Relaxed surfaces of Sr2NiMoO6 (I4/m)

Miller indices refer to the conventional cell with roughly a = 5.5 Å, c = 7.9 Å. A slab's termination, or an adsorbate's site, needn't be the most stable one. Unless it was free, the lattice is the bulk crystal's, which may come from another functional.

A (101) slab (8 Mo, 8 Ni, 48 O and 16 Sr atoms), relaxed in r2SCAN+U:
80
Lattice="5.5411 0 0 0 9.6882 0 0 0 33.5813" pbc="T T F"
Ni 0.115 9.65 8.212
O 1.833 0.407 8.624
O 4.41 1.118 8.887
O 2.472 3.042 8.9
O 1.407 5.802 8.912
O 5.282 7.971 8.855
Sr 0.005 3.3 9.006
O 4.252 5.437 9.016
Sr 2.795 7.856 9.12
Mo 2.782 1.585 9.904
Mo 0.008 6.326 9.916
O 1.225 1.986 10.926
O 2.988 9.66 11.032
O 3.924 2.527 11.099
O 0.226 4.795 11.092
Sr 2.783 4.826 11.105
O 4.139 7.022 11.136
O 1.251 7.33 11.099
Sr 5.516 9.502 11.287
Ni 0.005 3.107 12.247
Ni 2.777 7.994 12.269
O 1.615 3.74 13.332
Sr 0 6.363 13.328
O 5.366 1.441 13.418
Sr 2.782 1.49 13.361
O 2.598 6.283 13.42
O 4.311 8.642 13.449
O 4.277 4.135 13.48
O 1.456 8.989 13.483
Mo 2.768 4.721 14.503
Mo 5.537 9.591 14.577
O 1.271 5.314 15.528
O 4.055 0.507 15.596
O 2.927 3.179 15.63
Sr 2.774 7.942 15.62
O 1.186 0.868 15.69
Sr 5.524 3.128 15.658
O 3.952 5.678 15.665
O 0.18 8.036 15.652
Ni 2.767 1.512 16.81
Ni 0.003 6.321 16.771
O 4.36 2.155 17.917
Sr 2.788 4.705 17.923
O 1.585 6.965 17.892
O 2.59 9.485 17.929
O 5.385 4.653 17.952
O 4.256 7.326 17.985
Sr 5.537 9.579 17.961
O 1.5 2.518 18.054
Mo 2.775 7.93 19.005
Mo 0.002 3.111 19.078
O 4.035 3.698 20.102
O 1.315 8.532 20.099
O 4.001 8.879 20.132
O 0.172 1.55 20.162
O 1.155 4.093 20.25
Sr 5.53 6.343 20.221
O 2.946 6.391 20.163
Sr 2.771 1.47 20.253
Ni 2.765 4.726 21.334
Ni 5.535 9.527 21.312
Sr 2.796 8.019 22.295
O 4.172 0.811 22.445
O 1.519 0.502 22.482
O 2.544 3.038 22.489
Sr 5.529 3.007 22.477
O 4.388 5.306 22.482
O 5.323 7.861 22.549
O 1.545 5.847 22.655
Mo 2.763 1.507 23.666
Mo 5.529 6.247 23.677
Sr 5.517 9.665 24.462
O 4.06 2.395 24.566
Sr 2.765 4.532 24.575
O 1.364 2.03 24.669
O 0.299 4.79 24.681
O 3.902 6.715 24.694
O 3.029 9.55 24.726
O 0.937 7.426 24.957
Ni 2.656 7.871 25.369

A (231) slab (8 Mo, 8 Ni, 48 O and 16 Sr atoms), relaxed in r2SCAN+U with the first 29 atoms held:
80
Lattice="5.5804 0 0 2.5943 14.4895 0 0 0 27.2128" pbc="T T F"
O 1.286 5.136 11.459
Sr 2.633 12.333 11.472
O 4.175 5.212 11.73
Ni 2.751 3.746 11.849
O 1.327 2.279 11.968
O 4.216 2.355 12.24
Sr 5.463 9.647 12.227
O 2.475 9.473 12.348
Mo 5.58 1.06 12.604
O 5.7 7.136 12.86
Sr 2.712 6.961 12.981
O 3.959 14.254 12.968
O 6.848 14.33 13.239
Ni 5.424 12.863 13.358
O 3.999 11.396 13.477
Sr 5.541 4.275 13.736
O 6.889 11.472 13.749
O 2.553 4.101 13.857
Mo 2.673 10.177 14.113
O 5.778 1.764 14.369
Sr 2.79 1.589 14.49
O 4.037 8.882 14.477
O 6.926 8.958 14.748
Ni 5.502 7.491 14.867
O 4.078 6.024 14.986
Sr 2.633 13.393 15.244
O 1.387 6.1 15.258
O 5.226 13.218 15.365
Mo 2.751 4.805 15.622
O 2.732 3.166 6.607
O 5.276 10.997 7.775
Sr 2.701 10.941 7.94
Mo 2.726 2.413 8.14
O 2.837 8.569 8.326
O 4.074 1.297 8.429
O 1.192 1.587 8.545
Sr 5.391 8.663 8.682
O 6.931 12.923 8.869
Ni 2.594 14.442 8.899
O 4.148 13.201 9.109
Sr 2.763 6.242 9.228
O 5.337 5.802 9.302
Mo 5.462 11.876 9.423
O 2.892 3.643 9.463
O 6.74 10.475 9.927
O 4.052 10.648 10.085
Sr 5.497 3.353 10.166
Ni 2.663 9.13 10.347
O 6.829 7.68 10.526
O 5.378 0.371 10.787
O 4.145 7.748 10.754
Sr 2.788 0.395 10.913
Mo 5.516 6.453 11.136
O 5.624 12.504 11.258
O 4.059 3.443 15.853
O 2.849 10.878 15.852
Sr 5.459 10.797 16.121
O 1.395 3.623 16.244
Ni 5.536 2.147 16.422
O 4.157 0.603 16.486
O 1.454 0.718 16.712
O 5.276 7.75 16.802
Sr 2.675 7.993 16.785
Mo 5.391 13.874 17.237
O 3.076 5.51 17.35
O 6.814 12.64 17.511
O 4.016 12.686 17.722
Ni 2.667 11.144 17.82
O 6.775 9.788 18.019
Sr 5.694 4.918 18.136
Sr 2.782 2.65 18.249
O 4.137 9.765 18.168
O 5.294 2.507 18.361
Mo 5.457 8.43 18.444
Sr 5.534 0.191 18.738
O 2.941 0.204 18.877
O 1.328 7.361 18.914
Ni 2.743 6.046 19.306
O 4.283 7.332 19.307
O 1.988 4.441 19.591

A (001) slab (6 Mo, 6 Ni, 36 O and 12 Sr atoms), relaxed in r2SCAN+U with the first 20 atoms held:
60
Lattice="5.5411 0 0 0 11.0822 0 0 0 25.4046" pbc="T T F"
Sr 2.771 0 11.744
Sr 0 2.771 11.744
O 2.771 2.771 11.674
Sr 2.771 5.541 11.744
Sr 0 8.312 11.744
O 2.771 8.312 11.674
O 0 0 11.815
O 0 5.541 11.815
Mo 0 0 13.731
O 1.536 1.137 13.731
O 4.404 1.536 13.731
Ni 2.771 2.771 13.731
O 1.137 4.005 13.731
O 4.005 4.404 13.731
Mo 0 5.541 13.731
O 1.536 6.678 13.731
O 4.404 7.077 13.731
Ni 2.771 8.312 13.731
O 1.137 9.547 13.731
O 4.005 9.945 13.731
O 0.075 0.074 7.622
O 0.075 5.615 7.622
O 2.726 2.763 7.811
O 2.726 8.304 7.811
Sr 5.529 2.684 7.899
Sr 2.686 5.539 7.898
Sr 5.529 8.225 7.899
Sr 2.686 11.08 7.898
O 3.907 1.241 9.733
Mo 2.766 2.769 9.75
O 4.292 3.907 9.725
Ni 5.535 5.535 9.657
O 3.907 6.782 9.733
Mo 2.766 8.31 9.75
O 4.292 9.448 9.725
Ni 5.535 11.076 9.658
O 1.244 1.62 9.777
O 1.62 4.291 9.767
O 1.244 7.161 9.776
O 1.62 9.832 9.767
O 0 -0.001 15.667
O 2.77 2.772 15.724
O 0 5.541 15.667
O 2.77 8.313 15.724
Sr 2.771 0 15.822
Sr 0 2.77 15.823
Sr 2.771 5.541 15.822
Sr 0 8.312 15.823
Mo 2.77 2.77 17.539
Mo 2.771 8.312 17.539
Ni 0 0 17.685
O 4.077 1.436 17.69
O 1.437 1.463 17.69
O 1.464 4.104 17.691
O 4.105 4.076 17.691
Ni 0 5.541 17.685
O 1.437 7.005 17.69
O 4.077 6.977 17.69
O 1.465 9.645 17.691
O 4.105 9.617 17.691

A (110) slab (6 Mo, 6 Ni, 36 O and 12 Sr atoms), relaxed in r2SCAN+U with the first 20 atoms held:
60
Lattice="5.5804 0 0 -0.1568 11.1598 0 0 0 25.5468" pbc="T T F"
O 1.327 1.346 11.618
O 1.248 6.925 11.618
Mo 0 0 11.9
O 4.216 1.345 11.9
Ni 2.751 2.79 11.9
O 1.286 4.235 11.9
Mo -0.078 5.58 11.9
O 4.138 6.925 11.9
Ni 2.673 8.37 11.9
O 1.208 9.814 11.9
O 4.175 4.234 12.182
O 4.097 9.814 12.182
O 0.198 0.201 13.79
O 0.12 5.781 13.79
Sr 2.79 0 13.859
O 2.553 2.589 13.929
Sr -0.039 2.79 13.859
Sr 2.712 5.58 13.859
O 2.475 8.169 13.929
Sr -0.118 8.37 13.859
O 4.055 4.111 7.715
O 3.977 9.691 7.715
Ni 0.003 0.004 7.997
O 4.088 1.464 8.024
O 1.408 4.106 8.023
Ni -0.075 5.584 7.997
O 4.009 7.044 8.024
O 1.33 9.686 8.023
Mo 2.805 2.843 8.129
Mo 2.726 8.423 8.129
O 1.451 1.47 8.157
O 1.373 7.05 8.157
Sr 2.783 0.04 9.84
Sr 0.002 2.783 9.839
Sr 2.704 5.62 9.84
Sr -0.077 8.363 9.839
O 2.967 3.008 9.928
O 2.888 8.588 9.928
O 5.312 5.387 9.987
O 5.234 10.967 9.987
O 4.077 4.131 15.604
O 3.998 9.711 15.604
O 4.117 1.451 15.819
Mo 2.731 2.77 15.833
O 1.398 4.142 15.819
O 4.038 7.031 15.819
Mo 2.652 8.35 15.833
O 1.319 9.721 15.819
Ni 0.006 0.007 15.909
Ni -0.072 5.587 15.909
O 1.419 1.444 16.081
O 1.341 7.024 16.081
Sr 5.496 2.929 17.619
Sr 2.85 5.537 17.619
Sr 5.417 8.509 17.619
Sr 2.772 11.117 17.619
O 2.898 2.938 17.745
O 2.82 8.518 17.745
O 5.303 5.378 17.921
O 5.225 10.958 17.921
